Relaxed structures from a DFT study of W on Si's site in SiC (P63mc)

They can include metastable forms and reference structures, such as a clean host or a free molecule. Learned potentials proposed many of the starting structures, and made any amorphous part.

A periodic cell (C200Si199W, charge +2), relaxed in r2SCAN:
400
Lattice="15.3893 0 0 -7.6947 13.3275 0 0 0 20.1545" pbc="T T T"
C 3.077 0 1.888
C 6.155 0 1.888
C 1.539 2.665 1.888
C 4.616 2.666 1.888
C 7.693 2.665 1.888
C 10.77 2.658 1.885
C 13.852 2.658 1.885
C -3.078 5.331 1.91
C 0.007 5.334 1.885
C 3.079 5.333 1.887
C 6.153 5.333 1.887
C 9.225 5.334 1.885
C -1.533 8.003 1.885
C 1.54 7.998 1.887
C 4.616 7.998 1.888
C 7.692 7.998 1.887
C 10.766 8.003 1.885
C -3.078 10.664 1.888
C 0.001 10.663 1.887
C 3.078 10.662 1.888
C 6.155 10.662 1.888
C 9.231 10.663 1.887
C 1.538 13.326 1.887
C 4.616 13.326 1.887
C 7.694 13.326 1.887
Si 0.008 1.769 2.512
Si 3.08 1.776 2.517
Si 6.152 1.776 2.517
Si 9.224 1.769 2.512
Si 12.311 1.767 2.51
Si -1.513 4.428 2.46
Si 1.55 4.44 2.512
Si 4.616 4.442 2.515
Si 7.682 4.44 2.512
Si 10.745 4.428 2.46
Si -3.078 7.139 2.46
Si 0.008 7.114 2.51
Si 3.081 7.109 2.516
Si 6.152 7.109 2.516
Si 9.224 7.114 2.51
Si -4.62 9.786 2.512
Si -1.536 9.786 2.512
Si 1.54 9.776 2.516
Si 4.616 9.774 2.517
Si 7.692 9.776 2.516
Si -6.155 12.44 2.515
Si -3.078 12.443 2.517
Si -0.002 12.44 2.515
Si 3.076 12.436 2.516
Si 6.156 12.436 2.516
C 0.01 1.766 4.412
C 3.079 1.776 4.414
C 6.153 1.776 4.414
C 9.222 1.766 4.412
C 12.311 1.771 4.412
C -1.46 4.397 4.393
C 1.554 4.439 4.412
C 4.616 4.441 4.413
C 7.678 4.439 4.412
C 10.693 4.397 4.393
C 0.005 7.112 4.412
C 3.08 7.108 4.414
C 6.153 7.108 4.414
C 9.227 7.112 4.412
C -3.078 7.2 4.393
C -4.622 9.789 4.412
C -1.535 9.789 4.412
C 1.54 9.776 4.414
C 4.616 9.774 4.415
C 7.693 9.776 4.414
C -6.154 12.441 4.413
C -3.078 12.442 4.414
C -0.003 12.441 4.413
C 3.076 12.437 4.414
C 6.156 12.437 4.414
Si 3.079 0.001 5.04
Si 6.154 0.001 5.04
Si 1.549 2.66 5.042
Si 4.616 2.664 5.04
Si 7.684 2.66 5.042
W -3.078 5.331 4.977
Si 3.091 5.335 5.042
Si 6.142 5.335 5.042
Si 1.555 8.007 5.042
Si 4.616 8 5.04
Si 7.677 8.007 5.042
Si -3.078 10.674 5.042
Si 0.009 10.672 5.042
Si 3.08 10.661 5.04
Si 6.152 10.661 5.04
Si 9.223 10.672 5.042
Si 1.535 13.314 5.042
Si 4.616 13.309 5.042
Si 7.698 13.314 5.042
Si 10.758 2.6 5.054
Si 13.864 2.6 5.054
Si 0.064 5.352 5.054
Si 9.169 5.352 5.054
Si -1.489 8.043 5.054
Si 10.722 8.042 5.054
C 3.078 0.001 6.927
C 6.155 0.001 6.927
C -1.535 2.659 6.93
C 1.54 2.665 6.927
C 4.616 2.665 6.927
C 7.693 2.665 6.927
C 10.768 2.659 6.93
C -3.078 5.331 6.938
C 0.007 5.331 6.93
C 3.08 5.331 6.929
C 6.152 5.331 6.929
C 9.225 5.331 6.929
C -4.621 8.004 6.93
C -1.536 8.004 6.93
C 1.541 7.998 6.929
C 4.616 7.997 6.929
C 7.692 7.998 6.929
C -6.158 10.665 6.929
C -3.078 10.664 6.927
C 0.001 10.665 6.929
C 3.077 10.662 6.929
C 6.155 10.662 6.929
C -7.694 13.326 6.929
C 1.537 13.326 6.929
C 4.616 13.325 6.929
Si 1.541 0.886 7.563
Si 4.616 0.889 7.562
Si 7.691 0.886 7.563
Si 10.769 0.872 7.569
Si 13.853 0.872 7.569
Si 0.01 3.548 7.567
Si 9.222 3.548 7.567
Si 12.311 3.502 7.578
Si 3.081 3.554 7.563
Si 6.151 3.554 7.563
Si -1.494 6.246 7.578
Si 1.555 6.226 7.569
Si 4.616 6.222 7.565
Si 7.678 6.226 7.569
Si 10.726 6.246 7.578
Si -3.078 8.898 7.567
Si 0.013 8.897 7.569
Si 3.082 8.888 7.564
Si 6.151 8.888 7.564
Si 9.22 8.897 7.569
Si 1.541 11.55 7.565
Si 4.616 11.546 7.564
Si 7.692 11.55 7.565
Si -4.619 11.555 7.563
Si -1.538 11.555 7.563
C 1.538 0.889 9.455
C 4.616 0.889 9.454
C 7.694 0.889 9.455
C 10.772 0.887 9.457
C 13.85 0.887 9.457
C 0 3.554 9.454
C 3.078 3.555 9.455
C 6.155 3.555 9.455
C 9.232 3.554 9.454
C 12.311 3.554 9.453
C -1.539 6.22 9.453
C 1.54 6.22 9.457
C 4.616 6.22 9.456
C 7.693 6.221 9.457
C 10.771 6.22 9.453
C -3.078 8.886 9.454
C 0.001 8.886 9.457
C 3.078 8.886 9.456
C 6.155 8.886 9.456
C 9.232 8.886 9.457
C -4.618 11.551 9.455
C -1.539 11.551 9.455
C 1.539 11.551 9.456
C 4.616 11.551 9.456
C 7.694 11.551 9.456
Si 3.078 0.001 10.081
Si 6.154 0.001 10.081
Si -1.533 2.661 10.084
Si 1.543 2.663 10.082
Si 4.616 2.665 10.081
Si 7.69 2.664 10.082
Si 10.765 2.661 10.084
Si -3.078 5.331 10.083
Si 0.007 5.328 10.084
Si 3.08 5.33 10.083
Si 6.152 5.33 10.083
Si 9.226 5.328 10.084
Si -4.618 8.005 10.084
Si -1.539 8.005 10.084
Si 1.541 7.999 10.084
Si 4.616 7.997 10.083
Si 7.691 7.999 10.084
Si -6.157 10.666 10.083
Si -3.078 10.667 10.082
Si 0 10.666 10.083
Si 3.078 10.662 10.083
Si 6.155 10.662 10.083
Si -7.693 13.326 10.083
Si 1.536 13.326 10.083
Si 4.616 13.325 10.084
C -0.001 0 11.968
C 3.077 0 11.967
C 6.155 0 11.967
C 9.233 0 11.968
C 12.311 0 11.968
C -1.54 2.666 11.966
C 1.538 2.666 11.967
C 4.616 2.666 11.967
C 7.694 2.666 11.967
C 10.773 2.666 11.966
C -3.078 5.331 11.963
C -0.001 5.332 11.966
C 3.077 5.331 11.968
C 6.155 5.331 11.968
C 9.234 5.332 11.966
C -4.617 7.996 11.966
C -1.539 7.996 11.966
C 1.539 7.997 11.968
C 4.616 7.997 11.968
C 7.694 7.997 11.968
C -6.156 10.663 11.968
C -3.078 10.662 11.967
C 0 10.663 11.968
C 3.077 10.662 11.968
C 6.155 10.662 11.968
Si 0.001 1.776 12.599
Si 3.078 1.777 12.599
Si 6.154 1.777 12.599
Si 9.232 1.776 12.599
Si 12.311 1.776 12.599
Si -1.539 4.442 12.598
Si 1.54 4.442 12.599
Si 4.616 4.442 12.599
Si 7.692 4.442 12.599
Si 10.771 4.442 12.598
Si -3.078 7.109 12.598
Si 0.001 7.109 12.599
Si 3.078 7.109 12.6
Si 6.154 7.109 12.6
Si 9.232 7.109 12.599
Si -4.618 9.776 12.599
Si -1.539 9.776 12.599
Si 1.539 9.775 12.6
Si 4.616 9.774 12.6
Si 7.694 9.775 12.6
Si -6.156 12.44 12.599
Si -3.078 12.44 12.599
Si -0.001 12.44 12.599
Si 3.077 12.439 12.6
Si 6.156 12.439 12.6
C -0.001 1.778 14.493
C 3.077 1.777 14.493
C 6.155 1.777 14.493
C 9.233 1.778 14.493
C 12.311 1.777 14.492
C -1.54 4.443 14.492
C 1.538 4.443 14.493
C 4.616 4.443 14.493
C 7.694 4.443 14.492
C 10.772 4.443 14.492
C -3.078 7.108 14.492
C -0.001 7.108 14.492
C 3.077 7.108 14.493
C 6.155 7.108 14.493
C 9.233 7.108 14.492
C -4.617 9.774 14.492
C -1.54 9.774 14.492
C 1.538 9.774 14.493
C 4.616 9.774 14.493
C 7.694 9.774 14.493
C -6.156 12.44 14.493
C -3.078 12.439 14.493
C -0.001 12.44 14.493
C 3.077 12.439 14.493
C 6.155 12.439 14.493
Si 0 0 15.115
Si 3.077 0 15.115
Si 6.155 0 15.115
Si 9.233 0 15.115
Si 12.311 -0.001 15.114
Si -1.539 2.665 15.114
Si 1.539 2.666 15.114
Si 4.616 2.666 15.115
Si 7.694 2.666 15.114
Si 10.772 2.665 15.114
Si -3.078 5.331 15.113
Si 0 5.332 15.114
Si 3.078 5.332 15.115
Si 6.155 5.332 15.115
Si 9.232 5.332 15.114
Si -4.618 7.997 15.114
Si -1.539 7.997 15.114
Si 1.539 7.997 15.114
Si 4.616 7.997 15.115
Si 7.693 7.997 15.114
Si -6.157 10.663 15.115
Si -3.078 10.663 15.114
Si 0 10.663 15.115
Si 3.078 10.662 15.115
Si 6.155 10.662 15.115
C 0 0 17.004
C 3.077 0 17.005
C 6.155 0 17.005
C 9.233 0 17.004
C 12.311 0 17.004
C -1.54 2.666 17.005
C 1.539 2.666 17.004
C 4.616 2.666 17.005
C 7.694 2.666 17.004
C 10.772 2.666 17.005
C -3.078 5.331 17.005
C -0.001 5.331 17.005
C 3.077 5.331 17.004
C 6.155 5.331 17.004
C 9.233 5.331 17.005
C -4.617 7.997 17.005
C -1.539 7.997 17.005
C 1.539 7.997 17.004
C 4.616 7.997 17.005
C 7.694 7.997 17.004
C -6.156 10.663 17.004
C -3.078 10.663 17.004
C -0.001 10.663 17.004
C 3.077 10.662 17.005
C 6.155 10.662 17.005
Si 1.539 0.888 17.632
Si 4.616 0.889 17.633
Si 7.694 0.888 17.632
Si 10.772 0.887 17.63
Si 13.85 0.887 17.63
Si 0.001 3.553 17.629
Si 3.078 3.554 17.632
Si 6.154 3.554 17.632
Si 9.231 3.553 17.629
Si 12.311 3.554 17.628
Si -1.539 6.22 17.628
Si 1.54 6.221 17.63
Si 4.616 6.22 17.632
Si 7.692 6.221 17.63
Si 10.771 6.22 17.628
Si -3.078 8.887 17.629
Si 0.001 8.887 17.63
Si 3.078 8.886 17.632
Si 6.154 8.886 17.632
Si 9.232 8.887 17.63
Si -4.618 11.552 17.632
Si -1.539 11.552 17.632
Si 1.539 11.551 17.632
Si 4.616 11.55 17.632
Si 7.694 11.551 17.632
C 1.538 0.889 19.53
C 4.616 0.889 19.53
C 7.694 0.889 19.53
C 10.772 0.887 19.529
C 13.85 0.887 19.529
C 0 3.554 19.529
C 3.078 3.555 19.53
C 6.155 3.555 19.53
C 9.232 3.554 19.529
C 12.311 3.554 19.532
C -1.539 6.22 19.532
C 1.54 6.221 19.529
C 4.616 6.221 19.529
C 7.692 6.221 19.529
C 10.771 6.22 19.532
C -3.078 8.886 19.529
C 0.001 8.886 19.529
C 3.078 8.886 19.53
C 6.155 8.886 19.53
C 9.231 8.886 19.529
C -4.618 11.551 19.53
C -1.539 11.551 19.53
C 1.539 11.551 19.529
C 4.616 11.55 19.53
C 7.694 11.551 19.529
Si 3.078 0.001 20.15
Si 6.154 0.001 20.15
Si -1.536 2.66 20.138
Si 1.541 2.664 20.148
Si 4.616 2.665 20.15
Si 7.691 2.664 20.148
Si 10.769 2.66 20.138
Si -3.078 5.331 20.134
Si 0.006 5.332 20.138
Si 3.08 5.331 20.148
Si 6.153 5.331 20.148
Si 9.227 5.331 20.138
Si -4.621 8.002 20.138
Si -1.536 8.002 20.138
Si 1.541 7.999 20.148
Si 4.616 7.997 20.15
Si 7.691 7.999 20.148
Si -6.157 10.665 20.148
Si -3.078 10.666 20.148
Si 0 10.665 20.148
Si 3.078 10.662 20.15
Si 6.155 10.662 20.15
Si -7.694 13.326 20.148
Si 1.537 13.326 20.148
Si 4.616 13.325 20.148

A periodic cell (C200Si199W, charge +1, net moment 1 μB), relaxed in r2SCAN:
400
Lattice="15.3893 0 0 -7.6947 13.3275 0 0 0 20.1545" pbc="T T T"
C 3.077 -0.001 1.888
C 6.156 -0.001 1.888
C 1.539 2.663 1.888
C 4.617 2.665 1.888
C 7.694 2.663 1.888
C 10.769 2.65 1.876
C 13.853 2.65 1.876
C 0.011 5.334 1.876
C 3.08 5.331 1.886
C 6.153 5.331 1.886
C 9.222 5.334 1.876
C 12.311 5.328 1.923
C -1.534 8.001 1.887
C 1.539 7.996 1.887
C 4.616 7.995 1.887
C 7.693 7.996 1.887
C 10.767 8.001 1.887
C -3.078 10.663 1.89
C 0.002 10.662 1.887
C 3.078 10.659 1.887
C 6.155 10.659 1.887
C 9.231 10.662 1.887
C 1.539 13.322 1.885
C 4.617 13.323 1.886
C 7.694 13.322 1.885
Si 0.006 1.766 2.513
Si 3.079 1.775 2.518
Si 6.154 1.775 2.518
Si 9.227 1.766 2.513
Si 12.311 1.768 2.512
Si -1.505 4.42 2.475
Si 1.547 4.44 2.513
Si 4.616 4.441 2.516
Si 7.686 4.44 2.512
Si 10.738 4.42 2.475
Si -3.078 7.137 2.489
Si 0.005 7.109 2.513
Si 3.079 7.107 2.517
Si 6.154 7.107 2.517
Si 9.228 7.109 2.513
Si -4.621 9.783 2.518
Si -1.536 9.783 2.518
Si 1.54 9.774 2.517
Si 4.616 9.772 2.518
Si 7.693 9.774 2.517
Si -6.156 12.438 2.517
Si -3.078 12.441 2.519
Si 0 12.438 2.517
Si 3.077 12.434 2.517
Si 6.156 12.434 2.517
C 0.014 1.754 4.411
C 3.08 1.776 4.414
C 6.153 1.776 4.414
C 9.219 1.754 4.411
C 12.311 1.765 4.413
C -1.445 4.364 4.367
C 1.554 4.439 4.411
C 4.617 4.44 4.413
C 7.679 4.439 4.411
C 10.678 4.364 4.366
C 0.001 7.107 4.413
C 3.079 7.107 4.414
C 6.154 7.107 4.414
C 9.231 7.107 4.413
C -3.079 7.246 4.404
C -4.627 9.799 4.415
C -1.529 9.799 4.415
C 1.539 9.773 4.415
C 4.616 9.771 4.415
C 7.694 9.773 4.415
C -6.155 12.44 4.413
C -3.078 12.443 4.415
C -0.002 12.44 4.413
C 3.076 12.433 4.414
C 6.157 12.433 4.414
Si 3.078 0.001 5.039
Si 6.155 0.001 5.039
Si 10.753 2.609 5.048
Si 13.869 2.609 5.048
Si 1.545 2.659 5.039
Si 4.617 2.664 5.039
Si 7.688 2.659 5.039
W -3.078 5.344 4.96
Si 0.04 5.336 5.046
Si 3.087 5.332 5.04
Si 6.146 5.332 5.04
Si 9.193 5.336 5.046
Si 1.548 8 5.04
Si 4.616 7.997 5.039
Si 7.685 8 5.04
Si -3.078 10.674 5.042
Si 0.009 10.674 5.042
Si 3.079 10.658 5.04
Si 6.153 10.658 5.04
Si 9.224 10.674 5.042
Si 1.535 13.314 5.04
Si 4.616 13.312 5.039
Si 7.698 13.314 5.04
Si -1.498 8.044 5.053
Si 10.731 8.045 5.053
C -0.001 -0.001 6.929
C 3.077 0.001 6.928
C 6.156 0.001 6.928
C 9.234 -0.001 6.929
C -1.538 2.663 6.93
C 1.539 2.665 6.926
C 4.617 2.666 6.927
C 7.694 2.665 6.926
C 10.771 2.663 6.929
C 0.005 5.331 6.928
C 3.08 5.331 6.928
C 6.153 5.331 6.928
C 9.229 5.331 6.927
C -1.532 8.007 6.934
C 1.54 7.998 6.929
C 4.616 7.996 6.928
C 7.693 7.998 6.929
C 10.765 8.007 6.934
C -6.159 10.667 6.93
C -3.078 10.665 6.929
C 0.003 10.667 6.93
C 3.078 10.662 6.929
C 6.155 10.662 6.929
C 4.616 13.326 6.929
C -3.078 5.358 6.973
Si 1.539 0.888 7.561
Si 4.617 0.889 7.56
Si 7.694 0.888 7.561
Si 10.772 0.881 7.565
Si 13.851 0.881 7.565
Si 12.311 3.535 7.566
Si 0.005 3.552 7.562
Si 3.079 3.554 7.56
Si 6.154 3.554 7.56
Si 9.228 3.552 7.562
Si -1.51 6.238 7.58
Si 1.548 6.222 7.564
Si 4.617 6.221 7.562
Si 7.685 6.222 7.563
Si 10.743 6.238 7.58
Si -3.078 8.894 7.566
Si 0.009 8.895 7.568
Si 3.08 8.886 7.562
Si 6.153 8.886 7.562
Si 9.224 8.895 7.568
Si 4.616 11.548 7.562
Si -4.619 11.554 7.562
Si -1.538 11.554 7.562
Si 1.542 11.552 7.564
Si 7.691 11.552 7.564
C 1.538 0.89 9.454
C 4.616 0.89 9.454
C 7.695 0.89 9.454
C 10.773 0.89 9.456
C 13.85 0.89 9.456
C 0 3.557 9.454
C 3.078 3.555 9.454
C 6.155 3.555 9.454
C 9.233 3.557 9.454
C 12.311 3.558 9.453
C -1.533 6.227 9.465
C 1.54 6.221 9.455
C 4.617 6.22 9.455
C 7.693 6.221 9.455
C 10.766 6.227 9.464
C -3.078 8.887 9.457
C 0.003 8.889 9.458
C 3.078 8.886 9.455
C 6.155 8.886 9.455
C 9.23 8.889 9.458
C -4.618 11.552 9.455
C -1.539 11.552 9.455
C 1.54 11.553 9.456
C 4.616 11.552 9.455
C 7.693 11.552 9.457
Si 0 0.001 10.081
Si 3.078 0.002 10.079
Si 6.155 0.002 10.079
Si 9.233 0.001 10.081
Si 12.311 0 10.081
Si -1.536 2.666 10.08
Si 1.54 2.666 10.079
Si 4.617 2.666 10.079
Si 7.693 2.666 10.079
Si 10.769 2.666 10.08
Si -3.078 5.337 10.081
Si 0.005 5.332 10.085
Si 3.079 5.331 10.08
Si 6.154 5.331 10.08
Si 9.228 5.332 10.084
Si -4.62 8.005 10.086
Si -1.537 8.005 10.086
Si 1.541 7.999 10.082
Si 4.617 7.997 10.08
Si 7.692 7.999 10.082
Si -6.157 10.666 10.082
Si -3.078 10.666 10.081
Si 0.001 10.666 10.082
Si 3.078 10.663 10.08
Si 6.155 10.663 10.08
C 0 0.002 11.967
C 3.078 0.001 11.967
C 6.156 0.001 11.967
C 9.233 0.002 11.967
C 12.311 0.001 11.967
C -1.54 2.668 11.966
C 1.539 2.667 11.967
C 4.617 2.666 11.966
C 7.695 2.667 11.967
C 10.773 2.668 11.966
C -3.078 5.333 11.966
C 0.001 5.332 11.969
C 3.078 5.332 11.967
C 6.155 5.332 11.967
C 9.233 5.332 11.969
C -4.617 8 11.97
C -1.539 8 11.97
C 1.539 7.998 11.968
C 4.617 7.997 11.967
C 7.694 7.998 11.968
C -6.156 10.664 11.968
C -3.078 10.664 11.968
C 0 10.664 11.968
C 3.078 10.663 11.967
C 6.155 10.663 11.967
Si 0 1.778 12.598
Si 3.078 1.778 12.598
Si 6.155 1.778 12.598
Si 9.233 1.778 12.598
Si 12.311 1.778 12.597
Si -1.539 4.444 12.598
Si 1.54 4.443 12.599
Si 4.617 4.443 12.598
Si 7.693 4.443 12.599
Si 10.772 4.444 12.598
Si -3.078 7.111 12.599
Si 0.001 7.11 12.6
Si 3.078 7.109 12.598
Si 6.155 7.109 12.598
Si 9.232 7.11 12.599
Si -4.617 9.777 12.6
Si -1.539 9.777 12.6
Si 1.539 9.775 12.598
Si 4.617 9.774 12.598
Si 7.694 9.775 12.598
Si -6.156 12.441 12.598
Si -3.078 12.441 12.598
Si -0.001 12.441 12.598
Si 3.077 12.44 12.598
Si 6.156 12.44 12.598
C -0.001 1.778 14.492
C 3.078 1.777 14.492
C 6.155 1.777 14.492
C 9.234 1.778 14.492
C 12.311 1.778 14.492
C -1.54 4.443 14.493
C 1.539 4.443 14.493
C 4.617 4.443 14.492
C 7.694 4.443 14.493
C 10.773 4.443 14.493
C -3.078 7.109 14.494
C 0 7.109 14.494
C 3.078 7.108 14.493
C 6.155 7.108 14.493
C 9.233 7.109 14.494
C -4.617 9.775 14.494
C -1.539 9.775 14.494
C 1.539 9.774 14.493
C 4.617 9.774 14.493
C 7.695 9.774 14.493
C -6.156 12.44 14.493
C -3.078 12.44 14.493
C -0.001 12.44 14.493
C 3.077 12.439 14.492
C 6.156 12.439 14.492
Si 0 0 15.114
Si 3.078 0.001 15.115
Si 6.155 0.001 15.115
Si 9.233 0 15.114
Si 12.311 0 15.113
Si -1.54 2.666 15.114
Si 1.539 2.666 15.114
Si 4.617 2.666 15.115
Si 7.694 2.666 15.114
Si 10.773 2.666 15.114
Si -3.078 5.332 15.115
Si 0 5.332 15.115
Si 3.078 5.331 15.114
Si 6.155 5.331 15.114
Si 9.233 5.332 15.115
Si -4.617 7.997 15.116
Si -1.539 7.997 15.116
Si 1.539 7.997 15.115
Si 4.617 7.997 15.115
Si 7.694 7.997 15.115
Si -6.156 10.663 15.115
Si -3.078 10.663 15.116
Si 0 10.663 15.115
Si 3.078 10.662 15.115
Si 6.155 10.662 15.115
C 0 -0.001 17.003
C 3.078 0 17.005
C 6.155 0 17.005
C 9.233 -0.001 17.003
C 12.311 -0.001 17.002
C -1.54 2.665 17.005
C 1.539 2.665 17.004
C 4.617 2.665 17.004
C 7.694 2.665 17.004
C 10.773 2.665 17.005
C -3.078 5.331 17.006
C -0.001 5.331 17.005
C 3.078 5.331 17.003
C 6.155 5.331 17.003
C 9.234 5.331 17.005
C -4.617 7.996 17.006
C -1.539 7.996 17.006
C 1.539 7.997 17.004
C 4.617 7.996 17.004
C 7.694 7.997 17.004
C -6.156 10.662 17.005
C -3.078 10.662 17.005
C 0 10.662 17.005
C 3.078 10.662 17.004
C 6.155 10.662 17.004
Si 1.539 0.888 17.633
Si 4.617 0.888 17.634
Si 7.694 0.888 17.633
Si 10.772 0.886 17.63
Si 13.85 0.886 17.63
Si 0.001 3.553 17.631
Si 3.078 3.554 17.633
Si 6.155 3.554 17.633
Si 9.232 3.553 17.631
Si 12.311 3.554 17.632
Si -1.54 6.219 17.633
Si 1.541 6.22 17.63
Si 4.617 6.22 17.632
Si 7.693 6.22 17.63
Si 10.773 6.219 17.633
Si -3.078 8.886 17.633
Si 0.001 8.885 17.632
Si 3.078 8.885 17.633
Si 6.155 8.885 17.633
Si 9.232 8.885 17.632
Si 1.539 11.55 17.632
Si 4.617 11.549 17.632
Si 7.694 11.55 17.632
Si -4.617 11.551 17.634
Si -1.539 11.551 17.634
C 1.538 0.887 19.53
C 4.617 0.888 19.53
C 7.695 0.887 19.53
C 10.772 0.884 19.525
C 13.85 0.884 19.525
C 0.001 3.553 19.528
C 3.078 3.553 19.53
C 6.155 3.553 19.53
C 9.232 3.553 19.528
C 12.311 3.553 19.534
C -1.54 6.219 19.534
C 1.542 6.22 19.526
C 4.617 6.219 19.529
C 7.691 6.221 19.526
C 10.773 6.219 19.534
C -3.078 8.885 19.531
C 0.001 8.885 19.53
C 3.078 8.884 19.53
C 6.155 8.884 19.53
C 9.232 8.885 19.53
C -4.617 11.55 19.531
C -1.539 11.55 19.531
C 1.539 11.549 19.529
C 4.617 11.548 19.529
C 7.694 11.549 19.529
Si 1.54 2.663 20.15
Si 7.693 2.663 20.15
Si 10.77 2.657 20.14
Si 13.853 2.657 20.14
Si 0.007 5.331 20.14
Si 3.079 5.33 20.149
Si 6.154 5.33 20.149
Si 9.226 5.331 20.14
Si -4.619 8 20.145
Si -1.537 8 20.145
Si 1.541 7.997 20.15
Si 7.692 7.997 20.15
Si 1.538 13.324 20.149
Si 4.617 13.323 20.149
Si 7.695 13.324 20.149
Si 3.078 0 20.152
Si 6.155 0 20.152
Si 4.617 2.664 20.151
Si -3.078 5.331 20.15
Si 4.617 7.996 20.151
Si -6.157 10.663 20.15
Si -3.078 10.664 20.152
Si 0.001 10.663 20.15
Si 3.078 10.66 20.151
Si 6.155 10.66 20.151
